Relaxed surfaces of TeO2 (P41212)

Miller indices refer to the conventional cell with roughly a = 4.8 Å, c = 7.6 Å. A slab's termination, or an adsorbate's site, needn't be the most stable one. Unless it was free, the lattice is the bulk crystal's, which may come from another functional.

A (101) slab (16 O and 8 Te atoms), relaxed in r2SCAN with the first 10 atoms held:
24
Lattice="4.8447 0 0 0 9.1007 0 0 0 21.1915" pbc="T T F"
Te 4.7 3.338 8.935
O 3.576 4.819 9.243
O 3.095 2.217 9.763
O 1.75 6.705 9.862
Te 2.567 0.418 9.96
Te 0.145 6.444 11.231
O 4.172 0.157 11.33
O 0.673 4.646 11.428
O 1.153 2.043 11.948
Te 2.277 3.524 12.256
Te 0.077 0.173 7.28
O 0.824 7.462 7.26
O 4.302 2.325 7.381
O 1.006 4.675 7.763
Te 2.144 6.108 8.09
O 1.547 0.832 8.213
O 3.87 8.664 8.805
O 1.448 7.299 12.386
O 3.97 6.03 12.978
Te 4.567 0.754 13.101
O 3.428 2.187 13.429
O 1.88 4.538 13.811
Te 2.499 6.689 13.912
O 3.246 8.501 13.931

A (101) slab (16 O and 8 Te atoms), relaxed in r2SCAN with the first 12 atoms held:
24
Lattice="4.8447 0 0 0 9.1007 0 0 0 21.1915" pbc="T T F"
Te 0.077 0.173 6.03
O 0.824 7.462 6.01
O 4.302 2.325 6.131
O 1.006 4.675 6.513
Te 2.144 6.108 6.84
O 1.547 0.832 6.963
O 3.87 8.664 7.555
Te 4.7 3.338 7.685
O 3.576 4.819 7.993
O 3.095 2.217 8.513
O 1.75 6.705 8.612
Te 2.567 0.418 8.71
Te 0.108 6.342 9.916
O 0.728 4.611 10.001
O 4.061 0.098 10.178
O 0.849 2.119 10.869
Te 2.196 3.431 11.088
O 1.305 7.21 11.192
O 3.8 5.842 11.577
Te 4.478 0.707 11.931
O 3.183 2.012 12.28
O 1.72 4.46 12.577
Te 2.444 6.582 12.64
O 3.242 8.343 12.711

A (101) slab with OH added as an adsorbate (1 H, 33 O and 16 Te atoms, net moment 1 μB), relaxed in r2SCAN with the first 24 atoms held:
50
Lattice="-9.6894 0 0 -4.8447 -9.1007 0 0 0 21.1915" pbc="T T F"
Te -9.612 -8.927 6.03
Te -4.768 -8.927 6.03
O -8.866 -1.639 6.01
O -4.021 -1.639 6.01
O -10.232 -6.776 6.131
O -5.388 -6.776 6.131
O -8.684 -4.425 6.513
O -3.839 -4.425 6.513
Te -7.545 -2.992 6.84
Te -2.7 -2.992 6.84
O -12.987 -8.268 6.963
O -8.142 -8.268 6.963
O -5.819 -0.437 7.555
O -0.975 -0.437 7.555
Te -9.834 -5.763 7.685
Te -4.99 -5.763 7.685
O -10.959 -4.282 7.993
O -6.114 -4.282 7.993
O -11.439 -6.884 8.513
O -6.594 -6.884 8.513
O -7.94 -2.395 8.612
O -3.095 -2.395 8.612
Te -11.967 -8.683 8.71
Te -7.122 -8.683 8.71
Te -4.783 -2.756 9.85
O -4.126 -4.483 9.956
Te -9.578 -2.722 9.972
O -8.949 -4.465 10.106
O -10.494 -8.989 10.208
O -5.664 -9.012 10.18
O -4.088 -6.965 10.876
O -8.938 -6.917 11.004
Te -12.43 -5.665 11.084
Te -7.522 -5.652 11.124
O -3.669 -1.914 11.219
O -8.46 -1.844 11.24
O -6.073 -3.333 11.324
O -10.837 -3.26 11.559
Te -10.1 -8.366 11.955
Te -5.274 -8.431 11.953
O -11.462 -7.149 12.3
O -6.555 -7.105 12.306
O -3.232 -4.642 12.573
Te -2.494 -2.528 12.64
O -7.887 -4.646 12.701
Te -7.132 -2.608 12.698
O -1.707 -0.746 12.683
O -6.366 -0.866 12.793
H -5.914 -4.16 14.131
O -5.889 -3.191 14.107

A (101) slab (32 O and 16 Te atoms), relaxed in HSE06+D4 with the first 24 atoms held:
48
Lattice="-9.6894 0 0 -4.8447 -9.1007 0 0 0 21.1915" pbc="T T F"
Te -9.612 -8.927 6.03
Te -4.768 -8.927 6.03
O -8.866 -1.639 6.01
O -4.021 -1.639 6.01
O -10.232 -6.776 6.131
O -5.388 -6.776 6.131
O -8.684 -4.425 6.513
O -3.839 -4.425 6.513
Te -7.545 -2.992 6.84
Te -2.7 -2.992 6.84
O -12.987 -8.268 6.963
O -8.142 -8.268 6.963
O -5.819 -0.437 7.555
O -0.975 -0.437 7.555
Te -9.834 -5.763 7.685
Te -4.99 -5.763 7.685
O -10.959 -4.282 7.993
O -6.114 -4.282 7.993
O -11.439 -6.884 8.513
O -6.594 -6.884 8.513
O -7.94 -2.395 8.612
O -3.095 -2.395 8.612
Te -11.967 -8.683 8.71
Te -7.122 -8.683 8.71
Te -9.589 -2.767 9.864
Te -4.744 -2.767 9.864
O -8.97 -4.489 9.953
O -4.125 -4.489 9.953
O -10.476 -8.987 10.131
O -5.631 -8.987 10.131
O -8.838 -6.98 10.831
O -3.993 -6.98 10.831
Te -12.361 -5.659 11.027
Te -7.516 -5.659 11.027
O -8.43 -1.908 11.162
O -3.586 -1.908 11.162
O -10.774 -3.255 11.48
O -5.929 -3.255 11.48
Te -10.074 -8.382 11.876
Te -5.229 -8.382 11.876
O -11.35 -7.074 12.201
O -6.505 -7.074 12.201
O -7.977 -4.622 12.504
O -3.132 -4.622 12.504
Te -7.251 -2.515 12.56
Te -2.406 -2.515 12.56
O -6.458 -0.757 12.611
O -1.613 -0.757 12.611

A (101) slab with OH added as an adsorbate (1 H, 33 O and 16 Te atoms, net moment 1 μB), relaxed in HSE06+D4 with the first 24 atoms held:
50
Lattice="-9.6894 0 0 -4.8447 -9.1007 0 0 0 21.1915" pbc="T T F"
Te -9.612 -8.927 6.03
Te -4.768 -8.927 6.03
O -8.866 -1.639 6.01
O -4.021 -1.639 6.01
O -10.232 -6.776 6.131
O -5.388 -6.776 6.131
O -8.684 -4.425 6.513
O -3.839 -4.425 6.513
Te -7.545 -2.992 6.84
Te -2.7 -2.992 6.84
O -12.987 -8.268 6.963
O -8.142 -8.268 6.963
O -5.819 -0.437 7.555
O -0.975 -0.437 7.555
Te -9.834 -5.763 7.685
Te -4.99 -5.763 7.685
O -10.959 -4.282 7.993
O -6.114 -4.282 7.993
O -11.439 -6.884 8.513
O -6.594 -6.884 8.513
O -7.94 -2.395 8.612
O -3.095 -2.395 8.612
Te -11.967 -8.683 8.71
Te -7.122 -8.683 8.71
Te -4.791 -2.762 9.794
O -4.137 -4.48 9.915
Te -9.594 -2.73 9.912
O -5.657 -8.995 10.128
O -8.976 -4.468 10.051
O -10.494 -8.979 10.157
O -4.074 -6.97 10.838
O -8.927 -6.927 10.946
Te -12.441 -5.654 11.024
Te -7.548 -5.638 11.052
O -6.116 -3.319 11.224
O -8.507 -1.874 11.21
O -3.719 -1.932 11.185
O -10.882 -3.25 11.451
Te -10.101 -8.351 11.89
Te -5.288 -8.412 11.891
O -11.441 -7.124 12.216
O -6.55 -7.083 12.215
O -3.229 -4.63 12.501
O -7.908 -4.617 12.61
Te -7.15 -2.599 12.597
Te -2.5 -2.518 12.556
O -1.72 -0.743 12.575
O -6.415 -0.863 12.685
H -5.962 -4.14 14.046
O -5.919 -3.176 14.001
